Relaxed crystal structures

Dy2Re2Si2B (C2/m), relaxed in r2SCAN:
{"group": "C2/m", "cell": {"a": 10.815, "b": 4.029, "c": 6.908, "beta": 126.22}, "sites": [["Dy", "4i", 0.4229, 0, 0.695], ["Re", "4i", 0.216, 0, 0.0913], ["Si", "4i", 0.1378, 0, 0.6757], ["B", "2a", 0, 0, 0]]}

DyRe2 (P63/mmc), relaxed in r2SCAN:
{"group": "P6_3/mmc", "cell": {"a": 5.398, "c": 8.781}, "sites": [["Dy", "4f", "1/3", "2/3", 0.0619], ["Re", "2a", 0, 0, 0], ["Re", "6h", 0.8293, 0.6586, 0.25]]}

DyReB4 (Pbam), relaxed in r2SCAN:
{"group": "Pbam", "cell": {"a": 5.959, "b": 11.524, "c": 3.606}, "sites": [["Dy", "4g", 0.126, 0.1502, 0], ["Re", "4g", 0.1323, 0.413, 0], ["B", "4h", 0.0232, 0.6919, 0.5], ["B", "4h", 0.1139, 0.5473, 0.5], ["B", "4h", 0.137, 0.9687, 0.5], ["B", "4h", 0.2132, 0.8155, 0.5]]}

Dy5Si2B8 (P4/mbm), relaxed in r2SCAN:
{"group": "P4/mbm", "cell": {"a": 7.222, "c": 8.095}, "sites": [["Dy", "2a", 0, 0, 0], ["Dy", "8k", 0.1808, 0.6808, 0.2765], ["Si", "4g", 0.3853, 0.8853, 0], ["B", "4e", 0, 0, 0.3381], ["B", "4h", 0.4092, 0.9092, 0.5], ["B", "8j", 0.0393, 0.172, 0.5]]}
